Relaxed structures from a DFT study of these cases:
- HfCl4 adsorbed on a full inhibitor layer of CF3COOH (bound by CF3COOH + OH* → C2O2F3* + H2O; 4.2 per nm²) on amorphous HfO2 with 6.7 OH per nm²
- the reaction [C2F3O2]* + HfCl4 → Cl* + [C2F3O2]HfCl3* at a full inhibitor layer of CF3COOH (bound by CF3COOH + OH* → C2O2F3* + H2O; 4.2 per nm²) on amorphous HfO2 with 6.7 OH per nm²
- the reaction O-H* + HfCl4 → O-HfCl3* + HCl at a full inhibitor layer of CF3COOH (bound by CF3COOH + OH* → C2O2F3* + H2O; 4.2 per nm²) on amorphous HfO2 with 6.7 OH per nm²
- the reaction HfCl4 → HfCl3* + Cl* at a full inhibitor layer of CF3COOH (bound by CF3COOH + OH* → C2O2F3* + H2O; 4.2 per nm²) on amorphous HfO2 with 6.7 OH per nm²
- HfCl4 adsorbed on a full inhibitor layer of CF3COOH (bound by CF3COOH + OH* → C2O2F3* + H2O; 4.2 per nm²), less one molecule per cell, on amorphous HfO2 with 6.7 OH per nm²
- the reaction [C2F3O2]* + HfCl4 → Cl* + [C2F3O2]HfCl3* at a full inhibitor layer of CF3COOH (bound by CF3COOH + OH* → C2O2F3* + H2O; 4.2 per nm²), less one molecule per cell, on amorphous HfO2 with 6.7 OH per nm²
- the reaction O-H* + HfCl4 → O-HfCl3* + HCl at a full inhibitor layer of CF3COOH (bound by CF3COOH + OH* → C2O2F3* + H2O; 4.2 per nm²), less one molecule per cell, on amorphous HfO2 with 6.7 OH per nm²

They can include metastable forms and reference structures, such as a clean host or a free molecule. Learned potentials proposed many of the starting structures, and made any amorphous part.

A slab (C8F12H10Hf28O67), relaxed in r2SCAN+rVV10 with the first 49 atoms held:
125
Lattice="11.0452 0 0 -0.3012 10.8186 0 0 0 27.5" pbc="T T F"
H 3.936 6.808 6
O 4.147 7.473 6.655
H 0.503 1.544 7.021
H 2.618 3.776 7.005
O 1.034 0.885 7.479
O 1.971 3.436 7.627
H 6.892 8.544 7.691
O 1.544 9.102 7.869
O 9.528 8.735 8.066
Hf 3.057 7.979 8.209
H 4.377 10.627 8.22
O 2.018 6.307 8.3
O 4.565 9.685 8.312
O 6.901 8.257 8.61
Hf -0.088 9.996 8.559
O 10.165 4.413 8.75
Hf 2.333 1.742 8.914
O 4.261 1.958 8.916
Hf 1.026 4.792 8.981
H 6.879 6.044 8.958
O 9.872 0.572 9.287
O 6.962 5.309 9.578
O 7.571 2.533 9.751
Hf 8.725 8.243 9.782
O 1.72 0.124 9.932
Hf 5.617 9.168 10.042
O 1.548 3.061 10.13
Hf 8.717 4.309 10.109
O 3.958 7.954 10.117
Hf 5.618 2.347 10.356
O 9.403 6.454 10.389
O 10.53 9.066 10.431
O 5.564 0.263 10.567
Hf 8.797 1.012 10.78
O 7.66 9.826 10.836
O 0.983 5.385 10.872
O 5.046 4.194 10.951
O 6.887 7.56 10.973
O 9.74 2.813 11.215
Hf 6.206 5.764 11.69
O 1.466 8.172 11.661
Hf 0.733 10.249 11.7
Hf -0.152 6.857 11.828
Hf 0.517 3.438 11.92
O 7.726 4.499 11.956
O 4.279 2.079 12.061
O 6.846 1.814 12.203
Hf 3.387 7.977 12.179
O 5.192 9.052 12.168
O 9.986 0.196 12.244
O 1.028 1.487 12.36
O 4.175 6.131 12.357
O 10.274 5.05 12.577
O 2.818 10.171 12.578
Hf 5.185 0.313 12.682
Hf 4.033 3.958 12.777
O 9.377 8.106 12.788
Hf 7.355 8.717 12.786
O 2.086 4.087 13.233
O 6.786 6.863 13.454
Hf 7.481 3.172 13.55
O 5.804 4.38 13.56
O 6.656 10.463 13.61
O 0.413 9.903 13.695
O 0.397 6.845 13.922
Hf 10.764 1.056 14.01
O -0.025 3.14 14.065
O 8.837 1.76 14.185
O 2.89 8.071 14.212
O 4.354 0.248 14.628
Hf 10.32 5.115 14.556
Hf 10.091 8.607 14.73
Hf 2.241 10.023 14.657
O 3.885 3.1 14.794
O 8.351 4.71 14.755
H 5.794 4.93 14.942
O 7.88 8.657 14.919
O 1.682 1.15 15.043
O 6.476 2.01 14.972
Hf 1.839 3.195 15.121
Hf 7.881 0.309 15.274
Hf 7.539 6.6 15.305
O 9.539 10.498 15.303
Hf 1.77 6.916 15.51
O 9.546 6.788 15.606
O 0.902 4.952 15.752
O 3.413 5.831 15.809
O 0.835 8.702 15.814
O 5.99 5.34 15.87
Hf 4.804 1.69 15.968
O 10.711 2.174 16.388
O 3.17 9.35 16.646
O 6.333 0.118 16.682
O 8.604 1.642 16.995
O 2.969 3.16 17.022
C 9.694 2.26 17.094
Hf 4.401 4.858 17.096
O 5.533 3.07 17.44
H 6.497 3.131 17.437
O 7.148 7.246 17.35
O 3.758 0.568 17.515
H 6.511 0.057 17.625
C 3.452 10.129 17.565
F 9.368 4.529 17.657
O 1.533 6.85 17.709
H 2.556 2.885 17.849
C 9.743 3.342 18.204
O 5.625 5.986 18.436
C 6.581 6.793 18.364
O 3.02 5.429 18.628
C 1.983 6.144 18.623
F -0.064 3.501 18.69
F 3.94 8.208 18.899
C 3.83 9.538 18.94
F 8.919 3.091 19.216
F 5.02 10.029 19.34
F 7.797 8.409 19.624
C 7.161 7.244 19.728
F -0.107 6.298 19.751
F 2.918 9.866 19.852
C 1.204 6.195 19.961
F 8.039 6.314 20.133
F 1.433 5.112 20.705
F 1.608 7.274 20.651
F 6.208 7.356 20.651

A slab (C8F12H10Hf28O67), relaxed in r2SCAN+rVV10 with the first 49 atoms held:
125
Lattice="11.0452 0 0 -0.3012 10.8186 0 0 0 27.5" pbc="T T F"
H 3.936 6.808 6
O 4.147 7.473 6.655
H 0.503 1.544 7.021
H 2.618 3.776 7.005
O 1.034 0.885 7.479
O 1.971 3.436 7.627
H 6.892 8.544 7.691
O 1.544 9.102 7.869
O 9.528 8.735 8.066
Hf 3.057 7.979 8.209
H 4.377 10.627 8.22
O 2.018 6.307 8.3
O 4.565 9.685 8.312
O 6.901 8.257 8.61
Hf -0.088 9.996 8.559
O 10.165 4.413 8.75
Hf 2.333 1.742 8.914
O 4.261 1.958 8.916
Hf 1.026 4.792 8.981
H 6.879 6.044 8.958
O 9.872 0.572 9.287
O 6.962 5.309 9.578
O 7.571 2.533 9.751
Hf 8.725 8.243 9.782
O 1.72 0.124 9.932
Hf 5.617 9.168 10.042
O 1.548 3.061 10.13
Hf 8.717 4.309 10.109
O 3.958 7.954 10.117
Hf 5.618 2.347 10.356
O 9.403 6.454 10.389
O 10.53 9.066 10.431
O 5.564 0.263 10.567
Hf 8.797 1.012 10.78
O 7.66 9.826 10.836
O 0.983 5.385 10.872
O 5.046 4.194 10.951
O 6.887 7.56 10.973
O 9.74 2.813 11.215
Hf 6.206 5.764 11.69
O 1.466 8.172 11.661
Hf 0.733 10.249 11.7
Hf -0.152 6.857 11.828
Hf 0.517 3.438 11.92
O 7.726 4.499 11.956
O 4.279 2.079 12.061
O 6.846 1.814 12.203
Hf 3.387 7.977 12.179
O 5.192 9.052 12.168
O 9.986 0.196 12.242
O 1.027 1.488 12.362
O 4.176 6.131 12.359
O 10.274 5.048 12.575
O 2.815 10.173 12.576
Hf 5.183 0.312 12.683
Hf 4.032 3.958 12.777
O 9.376 8.106 12.788
Hf 7.355 8.715 12.785
O 2.084 4.086 13.23
O 6.79 6.861 13.455
Hf 7.482 3.169 13.553
O 5.804 4.377 13.561
O 6.652 10.46 13.61
O 0.411 9.905 13.694
O 0.398 6.851 13.919
Hf 10.756 1.055 14.006
O -0.029 3.139 14.075
O 8.832 1.752 14.192
O 2.889 8.079 14.213
O 4.343 0.256 14.624
Hf 10.327 5.117 14.551
Hf 10.092 8.607 14.732
Hf 2.236 10.029 14.658
O 3.879 3.096 14.791
O 8.36 4.701 14.767
H 5.792 4.934 14.941
O 7.883 8.66 14.921
O 6.474 2.003 14.968
O 1.652 1.157 15.065
Hf 1.839 3.2 15.123
Hf 7.878 0.293 15.281
Hf 7.544 6.596 15.307
O 9.543 10.501 15.306
Hf 1.775 6.922 15.513
O 9.552 6.784 15.61
O 0.913 4.966 15.742
O 3.422 5.846 15.815
O 0.831 8.703 15.815
O 5.991 5.343 15.867
Hf 4.807 1.694 15.967
O 10.639 2.257 16.467
O 3.156 9.361 16.645
O 6.309 0.093 16.68
O 8.547 1.598 17.002
O 2.958 3.19 17.025
C 9.589 2.298 17.119
Hf 4.407 4.871 17.104
O 7.158 7.256 17.337
O 5.527 3.077 17.435
H 6.49 3.169 17.44
O 3.723 0.589 17.497
H 6.526 0.091 17.619
C 3.421 10.15 17.561
O 1.552 6.871 17.722
H 2.549 2.912 17.853
F 8.395 4.166 17.996
C 9.471 3.365 18.242
F 10.542 4.156 18.308
O 5.645 5.996 18.439
C 6.575 6.829 18.356
O 3.05 5.462 18.641
C 2.017 6.185 18.642
F 4.072 8.27 18.88
C 3.752 9.569 18.95
F 9.282 2.801 19.435
F 4.789 10.216 19.497
F 7.361 8.704 19.578
C 7.111 7.395 19.695
F 2.698 9.701 19.758
F 0.063 6.742 19.892
C 1.285 6.235 20.006
F 8.258 6.771 19.992
F 1.193 5.01 20.534
F 6.255 7.212 20.692
F 1.99 7.003 20.851

A slab (C8Cl3F12H9Hf29O67), relaxed in r2SCAN+rVV10 with the first 49 atoms held:
128
Lattice="11.0452 0 0 -0.3012 10.8186 0 0 0 30" pbc="T T F"
H 3.936 6.808 6
O 4.147 7.473 6.655
H 0.503 1.544 7.021
H 2.618 3.776 7.005
O 1.034 0.885 7.479
O 1.971 3.436 7.627
H 6.892 8.544 7.691
O 1.544 9.102 7.87
O 9.528 8.735 8.066
Hf 3.057 7.979 8.209
H 4.377 10.627 8.22
O 2.018 6.307 8.3
O 4.565 9.685 8.312
O 6.901 8.257 8.61
Hf -0.088 9.996 8.559
O 10.165 4.413 8.75
Hf 2.333 1.742 8.914
O 4.261 1.958 8.916
Hf 1.026 4.792 8.981
H 6.879 6.044 8.958
O 9.872 0.572 9.287
O 6.962 5.309 9.578
O 7.571 2.533 9.751
Hf 8.725 8.243 9.782
O 1.72 0.124 9.932
Hf 5.617 9.168 10.042
O 1.548 3.061 10.13
Hf 8.717 4.309 10.109
O 3.958 7.954 10.117
Hf 5.618 2.347 10.356
O 9.403 6.454 10.389
O 10.53 9.066 10.431
O 5.564 0.263 10.567
Hf 8.797 1.012 10.78
O 7.66 9.826 10.836
O 0.983 5.385 10.872
O 5.046 4.194 10.951
O 6.887 7.56 10.973
O 9.74 2.813 11.216
Hf 6.206 5.764 11.69
O 1.466 8.172 11.661
Hf 0.733 10.249 11.7
Hf -0.152 6.857 11.828
Hf 0.517 3.438 11.92
O 7.726 4.499 11.956
O 4.279 2.079 12.061
O 6.846 1.814 12.203
Hf 3.387 7.977 12.179
O 5.192 9.052 12.168
O 9.978 0.208 12.246
O 1.025 1.49 12.369
O 4.175 6.132 12.36
O 10.273 5.043 12.585
O 2.805 10.173 12.56
Hf 5.195 0.314 12.667
Hf 4.027 3.957 12.783
O 9.377 8.111 12.775
Hf 7.35 8.717 12.79
O 2.081 4.08 13.258
Hf 7.489 3.181 13.543
O 6.784 6.856 13.459
O 5.8 4.366 13.581
O 6.649 10.465 13.614
O 0.401 9.925 13.683
O 0.397 6.847 13.907
Hf 10.757 1.068 14.019
O -0.008 3.135 14.102
O 8.826 1.748 14.2
O 2.92 8.092 14.217
O 4.34 0.248 14.601
Hf 10.332 5.098 14.563
Hf 2.224 10.032 14.625
Hf 10.08 8.609 14.718
O 3.859 3.057 14.763
O 8.36 4.684 14.786
O 7.883 8.659 14.9
O 6.477 2.024 14.954
O 1.664 1.16 15.111
H 5.778 4.882 15.094
Hf 1.87 3.206 15.201
Hf 7.882 0.282 15.296
Hf 7.535 6.574 15.308
O 9.543 10.497 15.309
Hf 1.759 6.931 15.482
O 9.543 6.783 15.583
O 0.936 4.966 15.728
O 0.846 8.735 15.758
Hf 4.832 1.688 15.888
O 3.41 5.861 15.872
O 5.992 5.312 15.988
O 10.587 2.267 16.472
O 6.259 0.101 16.654
O 3.107 9.46 16.677
O 8.507 1.575 17.003
C 9.523 2.317 17.101
O 3.114 3.215 17.237
Hf 4.35 5.007 17.258
O 7.189 7.372 17.266
O 5.466 2.986 17.517
H 6.431 0.114 17.607
O 3.616 0.638 17.611
O 1.213 6.915 17.57
C 3.086 10.198 17.658
H 6.399 2.952 17.786
F 10.181 4.474 17.893
C 9.372 3.442 18.162
F 8.105 3.94 18.163
C 6.397 7.275 18.226
O 5.354 6.595 18.308
C 1.667 6.262 18.525
O 2.744 5.634 18.574
F 1.329 9.358 18.936
Hf 3.792 2.351 18.994
C 2.651 9.537 18.991
F 3.259 8.353 19.09
F 7.251 9.303 19.105
F 9.631 2.995 19.384
C 6.814 8.091 19.476
F 10.68 6.806 19.651
Cl 5.636 1.034 19.835
C 0.837 6.265 19.834
Cl 1.777 2.059 20.111
Cl 4.685 4.268 20.091
F 7.82 7.45 20.082
F 2.932 10.241 20.075
F 0.683 5.021 20.292
F 5.816 8.24 20.334
F 1.484 6.976 20.769

A slab (C8F12H10Hf28O67), relaxed in r2SCAN+rVV10 with the first 49 atoms held:
125
Lattice="11.0452 0 0 -0.3012 10.8186 0 0 0 27.5" pbc="T T F"
H 3.936 6.808 6
O 4.147 7.473 6.655
H 0.503 1.544 7.021
H 2.618 3.776 7.005
O 1.034 0.885 7.479
O 1.971 3.436 7.627
H 6.892 8.544 7.691
O 1.544 9.102 7.869
O 9.528 8.735 8.066
Hf 3.057 7.979 8.209
H 4.377 10.627 8.22
O 2.018 6.307 8.3
O 4.565 9.685 8.312
O 6.901 8.257 8.61
Hf -0.088 9.996 8.559
O 10.165 4.413 8.75
Hf 2.333 1.742 8.914
O 4.261 1.958 8.916
Hf 1.026 4.792 8.981
H 6.879 6.044 8.958
O 9.872 0.572 9.287
O 6.962 5.309 9.578
O 7.571 2.533 9.751
Hf 8.725 8.243 9.782
O 1.72 0.124 9.932
Hf 5.617 9.168 10.042
O 1.548 3.061 10.13
Hf 8.717 4.309 10.109
O 3.958 7.954 10.117
Hf 5.618 2.347 10.356
O 9.403 6.454 10.389
O 10.53 9.066 10.431
O 5.564 0.263 10.567
Hf 8.797 1.012 10.78
O 7.66 9.826 10.836
O 0.983 5.385 10.872
O 5.046 4.194 10.951
O 6.887 7.56 10.973
O 9.74 2.813 11.215
Hf 6.206 5.764 11.69
O 1.466 8.172 11.661
Hf 0.733 10.249 11.7
Hf -0.152 6.857 11.828
Hf 0.517 3.438 11.92
O 7.726 4.499 11.956
O 4.279 2.079 12.061
O 6.846 1.814 12.203
Hf 3.387 7.977 12.179
O 5.192 9.052 12.168
O 9.986 0.195 12.242
O 1.027 1.488 12.362
O 4.176 6.131 12.359
O 10.275 5.048 12.575
O 2.815 10.173 12.577
Hf 5.183 0.312 12.682
Hf 4.032 3.958 12.776
O 9.376 8.106 12.788
Hf 7.355 8.715 12.785
O 2.084 4.086 13.231
O 6.79 6.861 13.455
Hf 7.482 3.169 13.553
O 5.804 4.377 13.561
O 6.651 10.46 13.611
O 0.411 9.904 13.694
O 0.398 6.851 13.919
Hf 10.756 1.055 14.006
O -0.029 3.139 14.076
O 8.832 1.752 14.192
O 2.889 8.079 14.213
O 4.343 0.256 14.624
Hf 10.326 5.117 14.551
Hf 10.092 8.607 14.732
Hf 2.235 10.028 14.658
O 3.879 3.096 14.79
O 8.361 4.702 14.767
H 5.792 4.935 14.938
O 7.883 8.659 14.921
O 6.474 2.004 14.968
O 1.652 1.158 15.065
Hf 1.839 3.2 15.123
Hf 7.877 0.294 15.281
Hf 7.545 6.596 15.307
O 9.542 10.501 15.306
Hf 1.775 6.921 15.513
O 9.552 6.784 15.611
O 0.913 4.966 15.743
O 3.421 5.844 15.813
O 0.831 8.703 15.815
O 5.991 5.344 15.866
Hf 4.806 1.694 15.967
O 10.64 2.257 16.469
O 3.157 9.36 16.645
O 6.309 0.095 16.682
O 8.547 1.6 17.003
O 2.96 3.188 17.024
C 9.589 2.299 17.121
Hf 4.407 4.87 17.102
O 7.162 7.252 17.339
O 5.528 3.077 17.435
H 6.491 3.168 17.438
O 3.72 0.588 17.495
H 6.526 0.096 17.62
C 3.42 10.15 17.56
O 1.554 6.871 17.723
H 2.552 2.908 17.852
F 8.405 4.176 17.989
C 9.472 3.367 18.243
F 10.549 4.148 18.319
O 5.646 5.994 18.438
C 6.577 6.826 18.356
O 3.053 5.461 18.64
C 2.021 6.186 18.643
F 4.089 8.277 18.88
C 3.747 9.57 18.951
F 9.269 2.804 19.434
F 4.767 10.233 19.51
F 7.312 8.716 19.583
C 7.11 7.398 19.693
F 2.682 9.682 19.748
F 0.076 6.754 19.902
C 1.295 6.241 20.01
F 8.283 6.814 19.971
F 1.2 5.016 20.54
F 6.274 7.178 20.7
F 2.008 7.005 20.851

A slab (C8Cl4F12H10Hf29O67), relaxed in r2SCAN+rVV10 with the first 49 atoms held:
130
Lattice="11.0452 0 0 -0.3012 10.8186 0 0 0 30" pbc="T T F"
H 3.936 6.808 6
O 4.147 7.473 6.655
H 0.503 1.544 7.021
H 2.618 3.776 7.005
O 1.034 0.885 7.479
O 1.971 3.436 7.627
H 6.892 8.544 7.691
O 1.544 9.102 7.87
O 9.528 8.735 8.066
Hf 3.057 7.979 8.209
H 4.377 10.627 8.22
O 2.018 6.307 8.3
O 4.565 9.685 8.312
O 6.901 8.257 8.61
Hf -0.088 9.996 8.559
O 10.165 4.413 8.75
Hf 2.333 1.742 8.914
O 4.261 1.958 8.916
Hf 1.026 4.792 8.981
H 6.879 6.044 8.958
O 9.872 0.572 9.287
O 6.962 5.309 9.578
O 7.571 2.533 9.751
Hf 8.725 8.243 9.782
O 1.72 0.124 9.932
Hf 5.617 9.168 10.042
O 1.548 3.061 10.13
Hf 8.717 4.309 10.109
O 3.958 7.954 10.117
Hf 5.618 2.347 10.356
O 9.403 6.454 10.389
O 10.53 9.066 10.431
O 5.564 0.263 10.567
Hf 8.797 1.012 10.78
O 7.66 9.826 10.836
O 0.983 5.385 10.872
O 5.046 4.194 10.951
O 6.887 7.56 10.973
O 9.74 2.813 11.216
Hf 6.206 5.764 11.69
O 1.466 8.172 11.661
Hf 0.733 10.249 11.7
Hf -0.152 6.857 11.828
Hf 0.517 3.438 11.92
O 7.726 4.499 11.956
O 4.279 2.079 12.061
O 6.846 1.814 12.203
Hf 3.387 7.977 12.179
O 5.192 9.052 12.168
O 9.994 0.205 12.242
O 1.039 1.49 12.375
O 4.177 6.141 12.359
O 10.28 5.047 12.582
O 2.832 10.195 12.591
Hf 5.168 0.311 12.679
Hf 4.039 3.948 12.773
O 9.376 8.109 12.754
Hf 7.344 8.725 12.784
O 2.096 4.106 13.228
O 6.774 6.864 13.449
Hf 7.48 3.178 13.553
O 5.803 4.384 13.563
O 6.629 10.478 13.618
O 0.422 9.922 13.692
O 0.399 6.85 13.909
Hf 10.77 1.068 14.031
O 0.004 3.14 14.065
O 8.824 1.746 14.181
O 2.873 8.105 14.211
Hf 10.347 5.098 14.558
O 4.363 0.277 14.686
O 3.897 2.991 14.701
O 8.371 4.697 14.72
Hf 10.076 8.599 14.697
Hf 2.238 10.04 14.652
O 7.896 8.655 14.866
H 5.734 4.902 15.003
O 1.701 1.157 15.096
O 6.506 2.103 15.093
Hf 1.911 3.202 15.106
Hf 7.901 0.276 15.28
Hf 7.546 6.551 15.276
O 9.546 10.483 15.289
Hf 1.733 6.953 15.521
O 9.548 6.777 15.569
O 0.973 4.957 15.718
O 0.805 8.726 15.8
O 5.986 5.258 15.928
O 3.454 6.05 15.888
Hf 4.862 1.689 16.003
O 10.659 2.135 16.325
O 6.307 0.011 16.627
O 3.033 9.407 16.722
O 8.605 1.511 17.015
O 3.231 3.379 16.989
C 9.658 2.199 17.058
O 7.235 7.43 17.186
Hf 4.437 5.301 17.296
F 9.143 4.446 17.468
H 6.565 0.094 17.553
O 1.289 6.809 17.691
C 3.113 10.102 17.729
O 3.834 0.481 17.782
H 2.737 3.154 17.807
O 5.106 7.266 17.854
C 6.315 7.558 18.015
O 5.435 2.256 18.145
C 9.668 3.354 18.084
H 6.077 2.987 18.348
F 10.912 3.684 18.44
C 1.736 6.149 18.641
O 2.858 5.574 18.714
Cl 6.359 4.863 18.917
F 1.283 9.434 19.036
C 2.599 9.496 19.055
F 7.117 9.491 19.07
F 8.961 3.098 19.173
C 6.769 8.209 19.34
F 3.117 8.311 19.293
Cl 1.931 1.972 19.511
F 10.611 6.21 19.623
Hf 4.314 1.66 19.724
F 7.839 7.599 19.828
C 0.857 6.079 19.922
F 2.966 10.291 20.119
F 5.805 8.206 20.249
F 1.045 4.941 20.578
F 1.198 7.092 20.739
Cl 5.845 0.422 20.961
Cl 4.382 3.503 21.106

A slab (C8Cl4F12H10Hf29O67), relaxed in r2SCAN+rVV10 with the first 49 atoms held:
130
Lattice="11.0452 0 0 -0.3012 10.8186 0 0 0 30" pbc="T T F"
H 3.936 6.808 6
O 4.147 7.473 6.655
H 0.503 1.544 7.021
H 2.618 3.776 7.005
O 1.034 0.885 7.479
O 1.971 3.436 7.627
H 6.892 8.544 7.691
O 1.544 9.102 7.87
O 9.528 8.735 8.066
Hf 3.057 7.979 8.209
H 4.377 10.627 8.22
O 2.018 6.307 8.3
O 4.565 9.685 8.312
O 6.901 8.257 8.61
Hf -0.088 9.996 8.559
O 10.165 4.413 8.75
Hf 2.333 1.742 8.914
O 4.261 1.958 8.916
Hf 1.026 4.792 8.981
H 6.879 6.044 8.958
O 9.872 0.572 9.287
O 6.962 5.309 9.578
O 7.571 2.533 9.751
Hf 8.725 8.243 9.782
O 1.72 0.124 9.932
Hf 5.617 9.168 10.042
O 1.548 3.061 10.13
Hf 8.717 4.309 10.109
O 3.958 7.954 10.117
Hf 5.618 2.347 10.356
O 9.403 6.454 10.389
O 10.53 9.066 10.431
O 5.564 0.263 10.567
Hf 8.797 1.012 10.78
O 7.66 9.826 10.836
O 0.983 5.385 10.872
O 5.046 4.194 10.951
O 6.887 7.56 10.973
O 9.74 2.813 11.216
Hf 6.206 5.764 11.69
O 1.466 8.172 11.661
Hf 0.733 10.249 11.7
Hf -0.152 6.857 11.828
Hf 0.517 3.438 11.92
O 7.726 4.499 11.956
O 4.279 2.079 12.061
O 6.846 1.814 12.203
Hf 3.387 7.977 12.179
O 5.192 9.052 12.168
O 9.99 0.198 12.237
O 1.033 1.489 12.369
O 4.179 6.135 12.364
O 10.27 5.049 12.578
O 2.81 10.172 12.57
Hf 5.176 0.306 12.669
Hf 4.044 3.951 12.787
O 9.373 8.108 12.775
Hf 7.348 8.715 12.792
O 2.094 4.092 13.223
Hf 7.487 3.177 13.544
O 6.777 6.855 13.463
O 5.809 4.371 13.587
O 6.643 10.467 13.607
O 0.406 9.91 13.688
O 0.396 6.857 13.906
Hf 10.751 1.059 14.008
O -0.027 3.137 14.066
O 8.824 1.737 14.179
O 2.933 8.101 14.242
O 4.338 0.254 14.612
Hf 10.332 5.11 14.553
Hf 10.085 8.594 14.719
Hf 2.212 10.037 14.658
O 3.876 3.042 14.768
O 8.363 4.682 14.781
O 7.886 8.654 14.899
O 6.486 2.053 15.004
O 1.649 1.148 15.088
Hf 1.856 3.191 15.119
H 5.798 4.827 15.139
Hf 7.894 0.268 15.28
Hf 7.525 6.559 15.308
O 9.553 10.488 15.307
Hf 1.784 6.918 15.496
O 9.531 6.777 15.585
O 0.954 4.979 15.688
O 0.847 8.699 15.781
Hf 4.849 1.663 15.926
O 3.462 5.914 15.937
O 6.021 5.243 16.033
O 10.605 2.284 16.445
O 6.284 0.042 16.603
O 2.966 9.782 16.782
O 8.524 1.591 16.963
O 2.891 3.304 17.018
C 9.534 2.336 17.066
Hf 4.355 4.958 17.288
O 7.185 7.346 17.271
H 6.492 0.108 17.554
O 5.37 2.961 17.615
O 1.386 6.902 17.644
H 6.332 3.054 17.718
H 2.417 3.049 17.837
F 10.164 4.518 17.823
C 3.224 10.385 17.821
O 3.998 0.743 17.909
C 9.379 3.471 18.119
F 8.104 3.945 18.145
O 5.384 6.52 18.328
C 6.466 7.142 18.27
C 1.798 6.239 18.609
O 2.848 5.554 18.688
F 3.496 8.429 19.108
C 2.938 9.634 19.134
F 9.678 3.049 19.341
F 1.634 9.513 19.321
F 7.892 8.662 19.418
Cl 6.663 0.781 19.571
C 7.015 7.683 19.616
F 10.832 6.903 19.708
Cl 2.2 2.238 19.761
Hf 4.598 1.972 19.86
C 0.947 6.282 19.905
Cl 5.174 4.234 20.2
F 7.637 6.672 20.24
F 3.462 10.305 20.188
F 0.702 5.046 20.343
F 6.034 8.128 20.396
F 1.627 6.94 20.855
Cl 4.593 1.553 22.133

A slab (C8F12H10Hf28O67), relaxed in r2SCAN+rVV10 with the first 49 atoms held:
125
Lattice="11.0452 0 0 -0.3012 10.8186 0 0 0 27.5" pbc="T T F"
H 3.936 6.808 6
O 4.147 7.473 6.655
H 0.503 1.544 7.021
H 2.618 3.776 7.005
O 1.034 0.885 7.479
O 1.971 3.436 7.627
H 6.892 8.544 7.691
O 1.544 9.102 7.869
O 9.528 8.735 8.066
Hf 3.057 7.979 8.209
H 4.377 10.627 8.22
O 2.018 6.307 8.3
O 4.565 9.685 8.312
O 6.901 8.257 8.61
Hf -0.088 9.996 8.559
O 10.165 4.413 8.75
Hf 2.333 1.742 8.914
O 4.261 1.958 8.916
Hf 1.026 4.792 8.981
H 6.879 6.044 8.958
O 9.872 0.572 9.287
O 6.962 5.309 9.578
O 7.571 2.533 9.751
Hf 8.725 8.243 9.782
O 1.72 0.124 9.932
Hf 5.617 9.168 10.042
O 1.548 3.061 10.13
Hf 8.717 4.309 10.109
O 3.958 7.954 10.117
Hf 5.618 2.347 10.356
O 9.403 6.454 10.389
O 10.53 9.066 10.431
O 5.564 0.263 10.567
Hf 8.797 1.012 10.78
O 7.66 9.826 10.836
O 0.983 5.385 10.872
O 5.046 4.194 10.951
O 6.887 7.56 10.973
O 9.74 2.813 11.215
Hf 6.206 5.764 11.69
O 1.466 8.172 11.661
Hf 0.733 10.249 11.7
Hf -0.152 6.857 11.828
Hf 0.517 3.438 11.92
O 7.726 4.499 11.956
O 4.279 2.079 12.061
O 6.846 1.814 12.203
Hf 3.387 7.977 12.179
O 5.192 9.052 12.168
O 9.986 0.196 12.242
O 1.028 1.487 12.362
O 4.175 6.131 12.358
O 10.274 5.048 12.575
O 2.815 10.173 12.578
Hf 5.183 0.312 12.683
Hf 4.032 3.958 12.776
O 9.377 8.106 12.787
Hf 7.355 8.715 12.786
O 2.083 4.087 13.23
O 6.791 6.859 13.454
Hf 7.481 3.171 13.552
O 5.803 4.378 13.561
O 6.652 10.46 13.611
O 0.411 9.905 13.694
O 0.398 6.85 13.919
Hf 10.756 1.055 14.005
O -0.029 3.139 14.074
O 8.832 1.755 14.191
O 2.889 8.078 14.213
O 4.345 0.256 14.625
Hf 10.326 5.116 14.551
Hf 10.091 8.607 14.732
Hf 2.237 10.028 14.658
O 3.878 3.094 14.787
O 8.36 4.701 14.766
H 5.79 4.937 14.941
O 7.883 8.655 14.918
O 6.473 2.006 14.968
O 1.654 1.157 15.064
Hf 1.839 3.2 15.122
Hf 7.875 0.301 15.28
Hf 7.545 6.595 15.306
O 9.539 10.501 15.305
Hf 1.774 6.921 15.513
O 9.553 6.783 15.611
O 0.912 4.964 15.743
O 3.421 5.843 15.816
O 0.831 8.702 15.814
O 5.99 5.346 15.868
Hf 4.804 1.696 15.968
O 10.644 2.252 16.462
O 3.159 9.362 16.644
O 6.31 0.1 16.684
O 8.55 1.604 17.001
O 2.965 3.185 17.023
C 9.597 2.296 17.119
Hf 4.407 4.873 17.106
O 7.16 7.257 17.339
O 5.531 3.081 17.433
H 6.494 3.172 17.432
O 3.724 0.589 17.498
H 6.53 0.109 17.622
C 3.421 10.15 17.561
O 1.551 6.869 17.721
H 2.558 2.903 17.851
F 8.448 4.195 17.982
C 9.491 3.358 18.247
F 10.587 4.111 18.342
O 5.642 6.002 18.439
C 6.573 6.835 18.356
O 3.046 5.458 18.643
C 2.012 6.18 18.641
F 4.075 8.27 18.88
C 3.747 9.567 18.951
F 9.256 2.795 19.432
F 4.775 10.22 19.508
F 7.357 8.713 19.576
C 7.103 7.406 19.696
F 2.685 9.69 19.751
F 0.041 6.712 19.876
C 1.273 6.23 20.001
F 8.247 6.779 20
F 1.203 5.011 20.545
F 6.241 7.228 20.689
F 1.958 7.022 20.84
